Relaxed structures from a DFT study of these cases:
- Mo(CO)6 adsorbed on 4H-SiC(0001), with one H on each top Si atom
- the reaction Mo(CO)6 → Mo(CO)5* + CO on 4H-SiC(0001), with one H on each top Si atom

They can include metastable forms and reference structures, such as a clean host or a free molecule. Learned potentials proposed many of the starting structures, and made any amorphous part.

A slab (C54H24MoO6Si48), relaxed in r2SCAN+rVV10 with the first 36 atoms held:
133
Lattice="10.6518 0 0 -5.3259 9.2248 0 0 0 32.5" pbc="T T F"
H 0 0 6
H 5.326 0 6
H 2.663 1.537 6
H 7.989 1.537 6
H 0 3.075 6
H 5.326 3.075 6
H -2.663 4.612 6
H 2.663 4.612 6
H 0 6.15 6
H 5.326 6.15 6
H -2.663 7.687 6
H 2.663 7.687 6
C 0 0 7.098
C 5.326 0 7.098
C 2.663 1.537 7.098
C 7.989 1.537 7.098
C 0 3.075 7.098
C 5.326 3.075 7.098
C -2.663 4.612 7.098
C 2.663 4.612 7.098
C 0 6.15 7.098
C 5.326 6.15 7.098
C -2.663 7.687 7.098
C 2.663 7.687 7.098
Si 3.551 0 7.729
Si 8.876 0 7.729
Si 0.888 1.537 7.729
Si 6.214 1.537 7.729
Si -1.775 3.075 7.729
Si 3.551 3.075 7.729
Si 0.888 4.612 7.729
Si 6.214 4.612 7.729
Si -1.775 6.15 7.729
Si 3.551 6.15 7.729
Si -4.438 7.687 7.729
Si 0.888 7.687 7.729
C 3.551 0 9.617
C 8.877 0 9.617
C 0.888 1.537 9.617
C 6.214 1.537 9.617
C -1.775 3.075 9.617
C 3.551 3.075 9.617
C 0.888 4.612 9.617
C 6.214 4.612 9.617
C -1.775 6.15 9.617
C 3.551 6.15 9.617
C -4.438 7.687 9.617
C 0.888 7.687 9.617
Si 0 0 10.246
Si 5.326 0 10.246
Si 2.663 1.537 10.245
Si 7.989 1.537 10.246
Si 0 3.075 10.245
Si 5.326 3.075 10.246
Si -2.663 4.612 10.246
Si 2.664 4.612 10.245
Si 0 6.15 10.246
Si 5.326 6.149 10.246
Si -2.663 7.687 10.246
Si 2.663 7.687 10.246
C 0 0 12.129
C 5.326 0 12.129
C 2.663 1.537 12.129
C 7.989 1.537 12.129
C 0 3.075 12.129
C 5.326 3.075 12.129
C -2.662 4.613 12.13
C 2.664 4.612 12.129
C 0 6.15 12.129
C 5.326 6.149 12.13
C -2.663 7.687 12.13
C 2.663 7.687 12.129
Si 1.776 0 12.765
Si 7.102 0 12.764
Si -0.888 1.537 12.762
Si 4.439 1.537 12.763
Si 1.776 3.075 12.761
Si 7.102 3.075 12.764
Si -0.887 4.612 12.765
Si 4.438 4.612 12.765
Si -3.55 6.15 12.766
Si 1.776 6.15 12.763
Si -0.888 7.687 12.764
Si 4.439 7.687 12.764
C 1.776 0.001 14.659
C 7.102 0 14.657
C -0.888 1.537 14.653
C 4.439 1.537 14.653
C 1.776 3.075 14.652
C 7.102 3.075 14.656
C -0.887 4.612 14.659
C 4.438 4.612 14.659
C -3.55 6.15 14.658
C 1.776 6.15 14.654
C -0.888 7.687 14.656
C 4.439 7.687 14.656
Si 5.325 0 15.272
Si 10.651 0 15.273
Si 2.665 1.54 15.269
Si 7.99 1.538 15.272
Si 0.002 3.072 15.269
Si 5.327 3.073 15.273
Si -2.663 4.612 15.276
Si 2.661 4.612 15.269
Si 5.326 6.15 15.276
Si 0.001 6.151 15.273
Si -2.662 7.687 15.276
Si 2.664 7.687 15.272
H 5.323 0.002 16.763
H 10.643 0.002 16.762
H 7.993 1.539 16.763
H 2.671 1.553 16.76
H 0.01 3.06 16.759
H 5.33 3.066 16.762
H 2.646 4.611 16.76
H 7.988 4.61 16.766
H 0.007 6.156 16.762
H 5.325 6.152 16.766
H -2.66 7.687 16.766
H 2.663 7.684 16.763
O 1.53 0.397 19.105
O 4.2 4.163 19.105
O -0.409 4.606 19.112
C 1.612 1.362 19.709
C 3.319 3.761 19.709
C 0.382 4.046 19.713
Mo 1.771 3.056 20.863
C 3.136 2.076 22.043
C 0.247 2.359 22.051
C 1.939 4.721 22.054
O 3.895 1.53 22.697
O -0.6 1.971 22.71
O 2.036 5.645 22.716

A slab (C54H24MoO6Si48), relaxed in r2SCAN+rVV10 with the first 36 atoms held:
133
Lattice="10.6518 0 0 -5.3259 9.2248 0 0 0 32.5" pbc="T T F"
H 0 0 6
H 5.326 0 6
H 2.663 1.537 6
H 7.989 1.537 6
H 0 3.075 6
H 5.326 3.075 6
H -2.663 4.612 6
H 2.663 4.612 6
H 0 6.15 6
H 5.326 6.15 6
H -2.663 7.687 6
H 2.663 7.687 6
C 0 0 7.098
C 5.326 0 7.098
C 2.663 1.537 7.098
C 7.989 1.537 7.098
C 0 3.075 7.098
C 5.326 3.075 7.098
C -2.663 4.612 7.098
C 2.663 4.612 7.098
C 0 6.15 7.098
C 5.326 6.15 7.098
C -2.663 7.687 7.098
C 2.663 7.687 7.098
Si 3.551 0 7.729
Si 8.876 0 7.729
Si 0.888 1.537 7.729
Si 6.214 1.537 7.729
Si -1.775 3.075 7.729
Si 3.551 3.075 7.729
Si 0.888 4.612 7.729
Si 6.214 4.612 7.729
Si -1.775 6.15 7.729
Si 3.551 6.15 7.729
Si -4.438 7.687 7.729
Si 0.888 7.687 7.729
C 3.551 0 9.617
C 8.877 0 9.617
C 0.888 1.537 9.617
C 6.214 1.537 9.617
C -1.775 3.075 9.617
C 3.551 3.075 9.617
C 0.888 4.612 9.617
C 6.214 4.612 9.617
C -1.775 6.15 9.617
C 3.551 6.15 9.617
C -4.438 7.687 9.617
C 0.888 7.687 9.617
Si 0 0 10.246
Si 5.326 0 10.246
Si 2.663 1.537 10.246
Si 7.989 1.537 10.246
Si 0 3.075 10.246
Si 5.326 3.075 10.246
Si -2.663 4.612 10.246
Si 2.663 4.612 10.246
Si 0 6.15 10.246
Si 5.326 6.149 10.246
Si -2.663 7.687 10.246
Si 2.663 7.687 10.246
C 0 0 12.13
C 5.327 0 12.129
C 2.663 1.537 12.129
C 7.989 1.537 12.13
C 0 3.074 12.129
C 5.326 3.075 12.13
C -2.663 4.612 12.129
C 2.663 4.612 12.129
C 0 6.15 12.129
C 5.326 6.149 12.13
C -2.663 7.687 12.129
C 2.663 7.687 12.129
Si 1.775 0 12.765
Si 7.101 0 12.764
Si -0.887 1.537 12.765
Si 4.439 1.537 12.763
Si 1.775 3.074 12.763
Si 7.102 3.075 12.764
Si -0.888 4.612 12.763
Si 4.438 4.612 12.765
Si -3.55 6.15 12.765
Si 1.776 6.15 12.763
Si -0.888 7.687 12.763
Si 4.438 7.687 12.764
C 1.776 0 14.658
C 7.102 -0.001 14.657
C -0.887 1.538 14.657
C 4.439 1.536 14.653
C 1.775 3.074 14.655
C 7.102 3.075 14.656
C -0.888 4.612 14.653
C 4.438 4.612 14.659
C -3.55 6.15 14.657
C 1.775 6.15 14.654
C -0.888 7.687 14.655
C 4.438 7.687 14.655
Si 5.326 -0.001 15.273
Si 2.665 1.538 15.271
Si 7.989 1.538 15.274
Si 0 3.076 15.271
Si 5.327 3.073 15.273
Si -2.663 4.612 15.273
Si 2.661 4.612 15.271
Si 0 6.149 15.27
Si 5.326 6.151 15.275
Si -2.662 7.687 15.274
Si 2.663 7.686 15.273
Si -5.326 9.224 15.275
H 5.324 0 16.763
H 2.673 1.543 16.761
H 7.99 1.538 16.765
H -0.001 3.085 16.762
H 5.328 3.063 16.762
H -2.66 4.612 16.764
H 2.649 4.611 16.763
H 0 6.148 16.757
H 5.327 6.156 16.764
H -2.661 7.687 16.765
H 2.663 7.682 16.764
H 5.323 9.22 16.764
O 4.556 4.484 19.047
O 0.964 1.542 19.068
O 0.281 6.079 19.432
C 1.357 2.397 19.714
C 3.647 4.264 19.701
C 0.917 5.291 19.958
Mo 2.054 3.889 20.943
C 3.192 2.491 21.926
C 0.489 3.53 22.225
C 2.75 5.347 22.212
O 3.828 1.71 22.462
O -0.379 3.33 22.939
O 3.144 6.151 22.919

A slab (C54H24MoO6Si48), relaxed in r2SCAN+rVV10 with the first 36 atoms held:
133
Lattice="10.6518 0 0 -5.3259 9.2248 0 0 0 32.5" pbc="T T F"
H 0 0 6
H 5.326 0 6
H 2.663 1.537 6
H 7.989 1.537 6
H 0 3.075 6
H 5.326 3.075 6
H -2.663 4.612 6
H 2.663 4.612 6
H 0 6.15 6
H 5.326 6.15 6
H -2.663 7.687 6
H 2.663 7.687 6
C 0 0 7.098
C 5.326 0 7.098
C 2.663 1.537 7.098
C 7.989 1.537 7.098
C 0 3.075 7.098
C 5.326 3.075 7.098
C -2.663 4.612 7.098
C 2.663 4.612 7.098
C 0 6.15 7.098
C 5.326 6.15 7.098
C -2.663 7.687 7.098
C 2.663 7.687 7.098
Si 3.551 0 7.729
Si 8.876 0 7.729
Si 0.888 1.537 7.729
Si 6.214 1.537 7.729
Si -1.775 3.075 7.729
Si 3.551 3.075 7.729
Si 0.888 4.612 7.729
Si 6.214 4.612 7.729
Si -1.775 6.15 7.729
Si 3.551 6.15 7.729
Si -4.438 7.687 7.729
Si 0.888 7.687 7.729
C 3.551 0 9.617
C 8.876 0 9.617
C 0.888 1.537 9.617
C 6.214 1.537 9.617
C -1.775 3.075 9.617
C 3.551 3.075 9.617
C 0.888 4.612 9.617
C 6.214 4.612 9.617
C -1.775 6.15 9.617
C 3.551 6.15 9.617
C -4.438 7.687 9.617
C 0.888 7.687 9.617
Si 0 0 10.245
Si 5.326 0 10.246
Si 2.663 1.537 10.246
Si 7.989 1.537 10.246
Si 0 3.075 10.246
Si 5.326 3.075 10.246
Si -2.663 4.612 10.246
Si 2.663 4.612 10.246
Si 0 6.15 10.246
Si 5.326 6.15 10.246
Si -2.663 7.687 10.246
Si 2.663 7.687 10.246
C 0 0 12.129
C 5.326 0 12.129
C 2.663 1.537 12.129
C 7.989 1.537 12.129
C 0 3.075 12.129
C 5.326 3.075 12.129
C -2.663 4.612 12.129
C 2.663 4.612 12.13
C 0 6.15 12.129
C 5.326 6.149 12.129
C -2.663 7.687 12.129
C 2.663 7.687 12.129
Si 1.775 0 12.764
Si 7.101 0 12.764
Si -0.888 1.537 12.764
Si 4.439 1.537 12.763
Si 1.775 3.075 12.764
Si 7.101 3.075 12.764
Si -0.888 4.612 12.763
Si 4.438 4.612 12.765
Si -3.55 6.15 12.764
Si 1.775 6.15 12.764
Si -0.888 7.687 12.764
Si 4.439 7.688 12.763
C 1.775 0 14.656
C 7.101 0 14.656
C -0.888 1.537 14.656
C 4.439 1.536 14.653
C 1.775 3.075 14.658
C 7.101 3.075 14.656
C -0.889 4.612 14.653
C 4.438 4.612 14.658
C -3.551 6.15 14.656
C 1.775 6.15 14.658
C -0.888 7.687 14.656
C 4.439 7.688 14.653
Si 0 0 15.273
Si 5.326 0 15.273
Si 2.665 1.536 15.272
Si 7.989 1.537 15.274
Si -0.002 3.076 15.272
Si 5.326 3.073 15.272
Si -2.663 4.612 15.273
Si 2.663 4.612 15.273
Si -0.002 6.148 15.272
Si 5.326 6.152 15.272
Si -2.663 7.687 15.274
Si 2.665 7.688 15.272
H 5.325 0.002 16.764
H 2.674 1.535 16.761
H 7.989 1.537 16.764
H -0.008 3.083 16.761
H 5.323 3.064 16.761
H -2.662 4.612 16.764
H 2.663 4.612 16.767
H -0.007 6.141 16.761
H 5.323 6.16 16.761
H -2.663 7.687 16.764
H 2.674 7.69 16.761
H 5.325 9.223 16.764
O 1.332 2.312 19.099
O 5.324 4.599 19.105
O 1.335 6.935 19.108
C 1.809 3.151 19.709
C 4.359 4.608 19.714
C 1.816 6.097 19.715
Mo 2.659 4.619 20.869
C 3.485 3.156 22.05
C 0.98 4.622 22.052
C 3.505 6.06 22.062
O 3.941 2.339 22.703
O 0.047 4.624 22.709
O 3.98 6.858 22.726

A slab (C54H24MoO6Si48), relaxed in r2SCAN+rVV10 with the first 36 atoms held:
133
Lattice="10.6518 0 0 -5.3259 9.2248 0 0 0 32.5" pbc="T T F"
H 0 0 6
H 5.326 0 6
H 2.663 1.537 6
H 7.989 1.537 6
H 0 3.075 6
H 5.326 3.075 6
H -2.663 4.612 6
H 2.663 4.612 6
H 0 6.15 6
H 5.326 6.15 6
H -2.663 7.687 6
H 2.663 7.687 6
C 0 0 7.098
C 5.326 0 7.098
C 2.663 1.537 7.098
C 7.989 1.537 7.098
C 0 3.075 7.098
C 5.326 3.075 7.098
C -2.663 4.612 7.098
C 2.663 4.612 7.098
C 0 6.15 7.098
C 5.326 6.15 7.098
C -2.663 7.687 7.098
C 2.663 7.687 7.098
Si 3.551 0 7.729
Si 8.876 0 7.729
Si 0.888 1.537 7.729
Si 6.214 1.537 7.729
Si -1.775 3.075 7.729
Si 3.551 3.075 7.729
Si 0.888 4.612 7.729
Si 6.214 4.612 7.729
Si -1.775 6.15 7.729
Si 3.551 6.15 7.729
Si -4.438 7.687 7.729
Si 0.888 7.687 7.729
C 3.551 0 9.617
C 8.877 0 9.617
C 0.888 1.537 9.617
C 6.214 1.537 9.617
C -1.775 3.075 9.617
C 3.551 3.075 9.617
C 0.888 4.612 9.617
C 6.214 4.612 9.617
C -1.775 6.15 9.617
C 3.551 6.15 9.617
C -4.438 7.687 9.617
C 0.888 7.687 9.617
Si 0.001 0 10.246
Si 5.327 -0.001 10.246
Si 2.663 1.537 10.246
Si 7.989 1.537 10.246
Si 0.001 3.074 10.246
Si 5.326 3.075 10.246
Si -2.663 4.612 10.245
Si 2.664 4.612 10.246
Si 0.001 6.15 10.246
Si 5.327 6.149 10.246
Si -2.662 7.687 10.246
Si 2.663 7.687 10.246
C 0.001 0 12.129
C 5.327 -0.001 12.129
C 2.664 1.537 12.129
C 7.99 1.537 12.129
C 0.001 3.074 12.129
C 5.327 3.075 12.129
C -2.663 4.612 12.128
C 2.664 4.612 12.13
C 0.001 6.15 12.129
C 5.327 6.149 12.13
C -2.662 7.687 12.129
C 2.664 7.687 12.13
Si 1.776 0 12.764
Si 7.102 -0.001 12.764
Si -0.887 1.537 12.764
Si 4.439 1.536 12.763
Si 1.776 3.074 12.764
Si 7.102 3.074 12.764
Si -0.887 4.612 12.762
Si 4.439 4.612 12.765
Si -3.55 6.149 12.764
Si 1.776 6.149 12.764
Si -0.887 7.687 12.764
Si 4.439 7.687 12.763
C 1.776 0 14.657
C -0.887 1.537 14.656
C 4.44 1.535 14.653
C 1.776 3.074 14.658
C 7.102 3.074 14.655
C -0.888 4.612 14.652
C 4.439 4.611 14.658
C -3.55 6.15 14.657
C 1.776 6.149 14.658
C -0.887 7.687 14.655
C 4.44 7.687 14.654
C 1.777 9.224 14.657
Si 0.001 0 15.274
Si 2.666 1.536 15.272
Si 7.99 1.537 15.274
Si -0.001 3.076 15.271
Si 5.327 3.072 15.271
Si -2.662 4.612 15.272
Si 2.664 4.612 15.272
Si -0.001 6.148 15.271
Si 5.327 6.151 15.273
Si -2.661 7.687 15.274
Si 2.666 7.687 15.274
Si 0.001 9.223 15.274
H 10.651 0 16.764
H 2.676 1.537 16.762
H 7.99 1.539 16.764
H -0.008 3.084 16.76
H 5.327 3.062 16.76
H -2.659 4.61 16.763
H 2.664 4.611 16.767
H -0.009 6.14 16.76
H 5.322 6.157 16.762
H -2.657 7.689 16.765
H 2.674 7.685 16.763
H 0 9.223 16.765
O 1.2 2.112 19.077
O 5.219 4.509 19.099
O 1.278 6.766 19.09
C 1.693 2.95 19.674
C 4.252 4.46 19.704
C 1.725 5.909 19.697
Mo 2.543 4.412 20.844
C 3.369 2.941 22.015
C 0.856 4.395 22.013
C 3.356 5.838 22.077
O 3.826 2.126 22.67
O -0.082 4.388 22.663
O 3.802 6.627 22.77

A slab (C54H24MoO6Si48), relaxed in r2SCAN+rVV10 with the first 36 atoms held:
133
Lattice="10.6518 0 0 -5.3259 9.2248 0 0 0 32.5" pbc="T T F"
H 0 0 6
H 5.326 0 6
H 2.663 1.537 6
H 7.989 1.537 6
H 0 3.075 6
H 5.326 3.075 6
H -2.663 4.612 6
H 2.663 4.612 6
H 0 6.15 6
H 5.326 6.15 6
H -2.663 7.687 6
H 2.663 7.687 6
C 0 0 7.098
C 5.326 0 7.098
C 2.663 1.537 7.098
C 7.989 1.537 7.098
C 0 3.075 7.098
C 5.326 3.075 7.098
C -2.663 4.612 7.098
C 2.663 4.612 7.098
C 0 6.15 7.098
C 5.326 6.15 7.098
C -2.663 7.687 7.098
C 2.663 7.687 7.098
Si 3.551 0 7.729
Si 8.876 0 7.729
Si 0.888 1.537 7.729
Si 6.214 1.537 7.729
Si -1.775 3.075 7.729
Si 3.551 3.075 7.729
Si 0.888 4.612 7.729
Si 6.214 4.612 7.729
Si -1.775 6.15 7.729
Si 3.551 6.15 7.729
Si -4.438 7.687 7.729
Si 0.888 7.687 7.729
C 3.551 0 9.617
C 8.877 0 9.617
C 0.888 1.537 9.617
C 6.214 1.537 9.617
C -1.775 3.075 9.617
C 3.551 3.075 9.617
C 0.888 4.612 9.617
C 6.214 4.612 9.617
C -1.775 6.15 9.617
C 3.551 6.15 9.617
C -4.438 7.687 9.617
C 0.888 7.687 9.617
Si 0 0 10.246
Si 5.326 0 10.246
Si 2.664 1.537 10.246
Si 7.989 1.537 10.246
Si 0 3.075 10.245
Si 5.327 3.075 10.246
Si -2.663 4.612 10.246
Si 2.664 4.612 10.246
Si 0.001 6.15 10.246
Si 5.326 6.15 10.246
Si -2.663 7.687 10.246
Si 2.663 7.687 10.246
C 0.001 0 12.129
C 5.327 0 12.129
C 2.664 1.537 12.129
C 7.989 1.537 12.13
C 0.001 3.075 12.128
C 5.327 3.075 12.129
C -2.662 4.612 12.13
C 2.664 4.612 12.129
C 0.001 6.15 12.13
C 5.327 6.15 12.129
C -2.663 7.687 12.129
C 2.663 7.687 12.129
Si 1.776 0 12.764
Si 7.102 -0.001 12.764
Si -0.887 1.537 12.763
Si 4.439 1.537 12.764
Si 1.776 3.075 12.763
Si 7.102 3.075 12.765
Si -0.887 4.612 12.763
Si 4.439 4.612 12.763
Si 1.776 6.15 12.765
Si -3.55 6.15 12.764
Si -0.887 7.687 12.764
Si 4.439 7.687 12.764
C 1.776 0 14.658
C -0.887 1.538 14.655
C 4.44 1.537 14.655
C 1.776 3.075 14.654
C 7.102 3.075 14.658
C -0.887 4.612 14.655
C 4.44 4.612 14.655
C 1.776 6.149 14.658
C -3.55 6.15 14.656
C -0.887 7.687 14.656
C 4.439 7.687 14.655
C 1.776 9.224 14.656
Si 0 -0.001 15.272
Si 5.327 0 15.273
Si 2.665 1.538 15.272
Si 7.99 1.536 15.272
Si 0.001 3.075 15.27
Si 5.327 3.075 15.274
Si -2.662 4.613 15.272
Si 2.665 4.611 15.271
Si 0 6.15 15.272
Si 5.327 6.15 15.273
Si -2.662 7.687 15.274
Si 2.664 7.687 15.274
H 5.326 0 16.764
H 2.67 1.546 16.76
H 7.993 1.529 16.762
H 0.002 3.075 16.765
H 5.325 3.075 16.765
H -2.658 4.621 16.761
H 2.67 4.602 16.76
H -0.008 6.15 16.762
H 5.325 6.149 16.764
H -2.662 7.686 16.765
H 2.664 7.688 16.765
H 5.318 9.224 16.761
O 1.361 0.774 19.105
O 8.019 3.083 19.123
O 1.362 5.409 19.125
C 0.885 1.615 19.711
C -1.664 3.086 19.727
C 0.883 4.567 19.728
Mo 0.041 3.083 20.876
C -0.786 1.615 22.049
C 1.723 3.075 22.054
C -0.795 4.519 22.084
O 9.409 0.792 22.695
O 2.658 3.07 22.708
O -1.26 5.313 22.758

A slab (C54H24MoO6Si48), relaxed in r2SCAN+rVV10 with the first 36 atoms held:
133
Lattice="10.6518 0 0 -5.3259 9.2248 0 0 0 32.5" pbc="T T F"
H 0 0 6
H 5.326 0 6
H 2.663 1.537 6
H 7.989 1.537 6
H 0 3.075 6
H 5.326 3.075 6
H -2.663 4.612 6
H 2.663 4.612 6
H 0 6.15 6
H 5.326 6.15 6
H -2.663 7.687 6
H 2.663 7.687 6
C 0 0 7.098
C 5.326 0 7.098
C 2.663 1.537 7.098
C 7.989 1.537 7.098
C 0 3.075 7.098
C 5.326 3.075 7.098
C -2.663 4.612 7.098
C 2.663 4.612 7.098
C 0 6.15 7.098
C 5.326 6.15 7.098
C -2.663 7.687 7.098
C 2.663 7.687 7.098
Si 3.551 0 7.729
Si 8.876 0 7.729
Si 0.888 1.537 7.729
Si 6.214 1.537 7.729
Si -1.775 3.075 7.729
Si 3.551 3.075 7.729
Si 0.888 4.612 7.729
Si 6.214 4.612 7.729
Si -1.775 6.15 7.729
Si 3.551 6.15 7.729
Si -4.438 7.687 7.729
Si 0.888 7.687 7.729
C 3.551 0 9.617
C 8.877 0 9.617
C 0.888 1.537 9.617
C 6.214 1.537 9.617
C -1.775 3.075 9.617
C 3.551 3.075 9.617
C 0.888 4.612 9.617
C 6.214 4.612 9.617
C -1.775 6.15 9.617
C 3.551 6.15 9.617
C -4.438 7.687 9.617
C 0.888 7.687 9.617
Si 0 0 10.246
Si 5.326 0 10.246
Si 2.663 1.537 10.246
Si 7.989 1.537 10.246
Si 0 3.075 10.246
Si 5.326 3.075 10.246
Si -2.663 4.612 10.246
Si 2.663 4.612 10.246
Si 0 6.15 10.246
Si 5.326 6.15 10.246
Si -2.663 7.687 10.246
Si 2.663 7.687 10.246
C 0 0 12.13
C 5.326 -0.001 12.129
C 2.663 1.537 12.129
C 7.989 1.538 12.129
C 0 3.075 12.129
C 5.326 3.075 12.129
C -2.663 4.613 12.129
C 2.663 4.612 12.129
C 0 6.15 12.129
C 5.326 6.15 12.13
C -2.663 7.687 12.13
C 2.664 7.687 12.129
Si 1.775 0 12.765
Si 7.102 0 12.762
Si -0.887 1.537 12.764
Si 4.438 1.537 12.763
Si 1.776 3.075 12.764
Si 7.101 3.075 12.763
Si -0.887 4.612 12.764
Si 4.439 4.612 12.764
Si -3.55 6.15 12.765
Si 1.775 6.149 12.764
Si -0.887 7.687 12.764
Si 4.439 7.687 12.765
C 1.775 0 14.657
C 7.103 0 14.654
C -0.888 1.537 14.657
C 4.438 1.536 14.654
C 1.775 3.075 14.656
C 7.1 3.076 14.654
C -0.887 4.612 14.656
C 4.438 4.612 14.657
C -3.55 6.15 14.657
C 1.775 6.149 14.655
C -0.887 7.687 14.657
C 4.439 7.687 14.657
Si 0 -0.001 15.276
Si 5.329 0 15.269
Si 2.663 1.537 15.273
Si 7.988 1.539 15.269
Si 0 3.075 15.273
Si 5.325 3.073 15.269
Si -2.662 4.612 15.273
Si 2.663 4.612 15.273
Si 0 6.15 15.273
Si 5.327 6.149 15.276
Si -2.663 7.687 15.276
Si 2.663 7.687 15.273
H 0 0.001 16.766
H 5.341 0.001 16.759
H 2.664 1.542 16.763
H 7.98 1.549 16.759
H -0.001 3.075 16.764
H 5.32 3.062 16.759
H -2.658 4.61 16.762
H 2.663 4.612 16.764
H 0.001 6.15 16.764
H 5.326 6.149 16.766
H -2.662 7.687 16.766
H 2.658 7.684 16.762
O 8.459 0.04 19.097
O 3.852 0.324 19.122
O 6.406 4.179 19.112
C 7.657 0.577 19.707
C 4.719 0.757 19.726
C 6.346 3.215 19.72
Mo 6.247 1.515 20.872
C 7.757 2.264 22.046
C 0.841 9.058 22.049
C 4.854 2.432 22.072
O 8.598 2.682 22.693
O 4.078 2.938 22.738
O 0.805 8.119 22.696

A slab (C53H24MoO5Si48), relaxed in r2SCAN+rVV10 with the first 36 atoms held:
131
Lattice="10.6518 0 0 -5.3259 9.2248 0 0 0 32.5" pbc="T T F"
H 0 0 6
H 5.326 0 6
H 2.663 1.537 6
H 7.989 1.537 6
H 0 3.075 6
H 5.326 3.075 6
H -2.663 4.612 6
H 2.663 4.612 6
H 0 6.15 6
H 5.326 6.15 6
H -2.663 7.687 6
H 2.663 7.687 6
C 0 0 7.098
C 5.326 0 7.098
C 2.663 1.537 7.098
C 7.989 1.537 7.098
C 0 3.075 7.098
C 5.326 3.075 7.098
C -2.663 4.612 7.098
C 2.663 4.612 7.098
C 0 6.15 7.098
C 5.326 6.15 7.098
C -2.663 7.687 7.098
C 2.663 7.687 7.098
Si 3.551 0 7.729
Si 8.877 0 7.729
Si 0.888 1.537 7.729
Si 6.214 1.537 7.729
Si -1.775 3.075 7.729
Si 3.551 3.075 7.729
Si 0.888 4.612 7.729
Si 6.213 4.612 7.729
Si -1.775 6.15 7.729
Si 3.551 6.15 7.729
Si -4.438 7.687 7.729
Si 0.888 7.687 7.729
C 3.55 -0.001 9.617
C 8.877 0 9.616
C 0.887 1.537 9.616
C 6.213 1.538 9.616
C -1.775 3.076 9.616
C 3.55 3.075 9.617
C 0.888 4.613 9.617
C 6.213 4.612 9.617
C 3.551 6.149 9.617
C -1.775 6.15 9.616
C -4.438 7.687 9.617
C 0.888 7.688 9.616
Si 0 -0.001 10.246
Si 5.325 0 10.245
Si 2.662 1.537 10.246
Si 7.989 1.538 10.243
Si 0 3.075 10.245
Si 5.325 3.075 10.246
Si -2.663 4.614 10.245
Si 2.663 4.612 10.247
Si 5.326 6.149 10.246
Si 0.001 6.15 10.245
Si -2.663 7.687 10.247
Si 2.663 7.687 10.246
C 0 -0.001 12.13
C 5.325 0 12.126
C 2.662 1.537 12.129
C 7.989 1.537 12.122
C 0.001 3.075 12.126
C 5.324 3.075 12.13
C -2.663 4.614 12.129
C 2.664 4.612 12.132
C 5.326 6.149 12.133
C 0.001 6.15 12.127
C -2.663 7.687 12.132
C 2.664 7.687 12.13
Si 1.776 0 12.767
Si 7.1 0.002 12.759
Si -0.889 1.539 12.76
Si 4.437 1.536 12.764
Si 1.775 3.074 12.766
Si 7.102 3.073 12.758
Si -0.886 4.613 12.762
Si 4.438 4.612 12.767
Si -3.55 6.15 12.766
Si 1.774 6.15 12.765
Si -0.887 7.687 12.765
Si 4.438 7.687 12.763
C 7.1 0.003 14.646
C -0.889 1.54 14.647
C 7.103 3.072 14.642
C 1.775 0 14.659
C 4.437 1.536 14.653
C 1.775 3.074 14.656
C -0.885 4.613 14.651
C 4.439 4.612 14.671
C 7.1 6.149 14.669
C 1.774 6.15 14.656
C -0.887 7.687 14.656
C 4.439 7.686 14.663
Si -0.002 0.008 15.271
Si 5.327 0.001 15.275
Si 2.664 1.539 15.282
Si 7.989 1.537 15.269
Si -0.001 3.075 15.275
Si 5.334 3.066 15.27
Si 2.655 4.612 15.28
Si 7.993 4.602 15.267
Si -0.002 6.149 15.279
Si 5.325 6.151 15.251
Si -2.659 7.692 15.281
Si 2.655 7.692 15.267
H 7.998 4.576 16.748
H 2.651 7.716 16.748
H 5.332 0.001 16.764
H 10.625 0.022 16.753
H 2.667 1.54 16.77
H 7.987 1.539 16.758
H -0.006 3.072 16.764
H 5.361 3.051 16.752
H 2.649 4.614 16.769
H -0.004 6.147 16.768
H 5.326 6.157 16.783
H -2.653 7.688 16.77
Mo 5.311 6.156 18.873
C 4.604 4.238 18.98
C 7.25 5.521 19.039
C 3.379 6.8 19.038
C -4.662 8.081 19.006
O 4.18 3.189 19.159
O -4.28 9.142 19.202
O -2.331 5.196 19.281
O 2.311 7.137 19.278
C 5.304 6.15 20.824
O 5.299 6.148 21.973
